Relaxed point defects in S15Al8Ag6 (F23)

Each is one defect in a periodic cell, named by the atoms that it adds and removes. Nearby atoms may have rearranged, and its site needn't be the most stable one. Unless it was free, the lattice is the bulk crystal's, which may come from another functional.

P in place of one S atom (Ag12Al16PS29, charge -1), loosely relaxed in r2SCAN+rVV10:
58
Lattice="-7.0033 0 -7.0033 -7.0033 7.0033 0 7.0033 7.0033 -14.0065" pbc="T T T"
Al -2.119 8.92 -18.984
Al -4.961 11.903 -18.948
S -2.124 6.824 -18.164
S 1.747 6.825 -17.84
S -3.468 10.467 -17.488
Ag -0.482 6.959 -16.361
Al -1.966 12.028 -16.158
S -6.99 10.098 -15.986
S 0.092 11.118 -16.031
Al -4.982 9.13 -15.917
Ag 0.002 9.245 -14.422
S -2.982 12.066 -14.179
Ag 2.487 7.113 -14.105
S 0.075 6.801 -13.973
S -7.004 7.027 -14.017
S 6.985 7.008 -13.999
Ag -2.309 7.429 -13.966
S 4.012 9.045 -14.041
S -3.867 5.282 -13.885
S -4.098 9.09 -13.847
Ag -7.126 11.36 -13.783
Al -1.295 12.527 -12.79
Al -5.717 8.215 -12.53
S 0.078 10.844 -12.258
Al -4.895 4.864 -11.888
Al -9.173 8.979 -11.947
S -7.084 9.834 -11.878
Ag 0.144 7.074 -11.529
S -9.121 6.844 -11.168
S -5.238 6.856 -10.848
P -3.45 3.459 -10.484
S -1.93 7.069 -10.096
S 2.034 7.142 -9.898
Ag -7.461 7.003 -9.384
Al -2.005 4.972 -9.207
S 0.122 4.142 -9.059
Al -4.912 2.195 -8.995
S -7.009 3.07 -8.959
Al -1.312 8.367 -8.391
Al 1.447 5.739 -8.245
Ag -6.939 9.293 -7.421
S -2.956 5.064 -7.167
Ag -4.476 7.104 -7.145
S -2.972 9.064 -7.071
S -6.915 6.821 -6.979
Ag -9.269 7.494 -6.995
S -10.878 5.256 -6.865
S -4.115 2.065 -6.843
Ag -7.083 4.375 -6.786
Al -1.284 5.545 -5.782
Al -5.703 1.208 -5.533
S 0.092 3.868 -5.268
S -7.094 2.825 -4.857
Ag -6.825 7.095 -4.541
S -8.946 7.057 -3.088
S -4.992 7.118 -2.869
Al -1.307 1.368 -1.379
Al -5.561 5.737 -1.242

P in place of one S atom (Ag12Al16PS29, charge +1), loosely relaxed in r2SCAN+rVV10:
58
Lattice="-7.0033 0 -7.0033 -7.0033 7.0033 0 7.0033 7.0033 -14.0065" pbc="T T T"
Al -2.162 8.826 -19.091
Al -4.93 11.878 -18.923
S -2.112 6.753 -18.218
S 1.805 6.827 -17.823
S -3.45 10.397 -17.533
Ag -0.455 6.904 -16.372
Al -1.839 11.922 -16.303
S -6.963 10.067 -16.055
S 0.24 11.057 -16.126
Al -4.935 9.128 -15.876
Ag 0.101 9.204 -14.493
S -2.904 12.083 -14.362
Ag 2.378 7.036 -14.264
S 4.002 8.922 -14.182
S -0.03 6.796 -13.905
S -7.025 7.085 -13.943
Ag -2.333 7.567 -13.856
Ag -7.071 11.335 -13.927
S -3.908 5.333 -13.692
S -4.139 9.172 -13.749
Al -1.283 12.472 -12.857
Al -5.762 8.315 -12.44
S 0.125 10.814 -12.32
Al -9.099 9.076 -11.948
Al -5.046 4.961 -11.808
S -7.082 10.008 -11.824
Ag 0.364 7.096 -11.508
S -9.065 6.995 -11.093
S -5.293 6.926 -10.699
S -3.503 3.519 -10.424
S -1.862 7.045 -10.113
S 2.111 7.086 -9.766
Ag -7.434 7.013 -9.243
Al -1.984 5.061 -9.07
S -6.974 2.986 -9.005
Al -4.914 2.126 -8.884
S 0.058 4.099 -8.845
Al -1.301 8.385 -8.398
Al 1.433 5.73 -8.125
S -3.099 5.243 -7.138
Ag -7.022 9.209 -7.136
S -2.95 9.128 -7.029
Ag -7.13 4.368 -6.947
P -6.983 6.722 -6.918
Ag -9.3 7.43 -6.944
Ag -4.664 7.379 -6.873
S -4.088 2.099 -6.789
S -10.783 5.215 -6.827
Al -1.386 5.64 -5.755
Al -5.718 1.201 -5.512
S -0.039 3.956 -5.146
S -7.173 2.814 -4.98
Ag -6.576 7.111 -4.611
S -8.727 6.966 -3.3
S -4.881 7.106 -2.821
Al -1.273 1.242 -1.456
Al -5.473 5.658 -1.219
S -6.956 6.958 -0.024

P in place of one S atom (Ag12Al16PS29, atomic moments summing to 0.7 μB), loosely relaxed in r2SCAN+rVV10:
58
Lattice="-7.0033 0 -7.0033 -7.0033 7.0033 0 7.0033 7.0033 -14.0065" pbc="T T T"
Al -2.158 8.816 -19.056
Al -4.947 11.871 -18.925
S -2.125 6.735 -18.199
S 1.792 6.804 -17.808
S -3.459 10.404 -17.522
Ag -0.459 6.901 -16.361
Al -1.864 11.97 -16.262
S -6.967 10.049 -16.077
S 0.209 11.087 -16.099
Al -4.932 9.133 -15.894
Ag 0.085 9.2 -14.512
S -2.924 12.072 -14.313
Ag 2.384 7.04 -14.237
S 4.002 8.931 -14.136
S -7.01 7.08 -13.965
Ag -7.098 11.34 -13.968
S 0.029 13.972 -14.005
S -0.027 6.804 -13.895
Ag -2.346 7.546 -13.909
S -4.136 9.17 -13.774
S -3.886 5.316 -13.736
Al -1.285 12.474 -12.842
Al -5.757 8.311 -12.46
S 0.107 10.805 -12.318
Al -9.102 9.05 -11.979
S -7.088 10.002 -11.862
Al -5.022 4.984 -11.833
Ag 0.359 7.097 -11.5
S -9.075 6.978 -11.133
S -5.265 6.944 -10.746
S -3.497 3.515 -10.437
S -1.854 7.03 -10.12
S 2.121 7.092 -9.775
Ag -7.455 7.039 -9.25
Al -1.97 5.04 -9.086
S -6.99 3.008 -8.975
Al -4.935 2.138 -8.86
S 0.079 4.101 -8.877
Al -1.301 8.365 -8.406
Al 1.438 5.724 -8.143
S -3.066 5.229 -7.153
Ag -6.965 9.195 -7.181
S -2.945 9.125 -7.062
Ag -9.3 7.473 -6.968
Ag -7.143 4.359 -6.861
P -6.998 6.724 -6.91
Ag -4.667 7.372 -6.927
S -4.11 2.115 -6.759
S -10.809 5.217 -6.817
Al -1.36 5.627 -5.766
Al -5.719 1.189 -5.491
S 0.002 3.957 -5.161
S -7.17 2.781 -4.912
Ag -6.506 7.113 -4.617
S -8.741 6.984 -3.245
S -4.863 7.118 -2.775
Al -1.281 1.262 -1.438
Al -5.489 5.679 -1.197
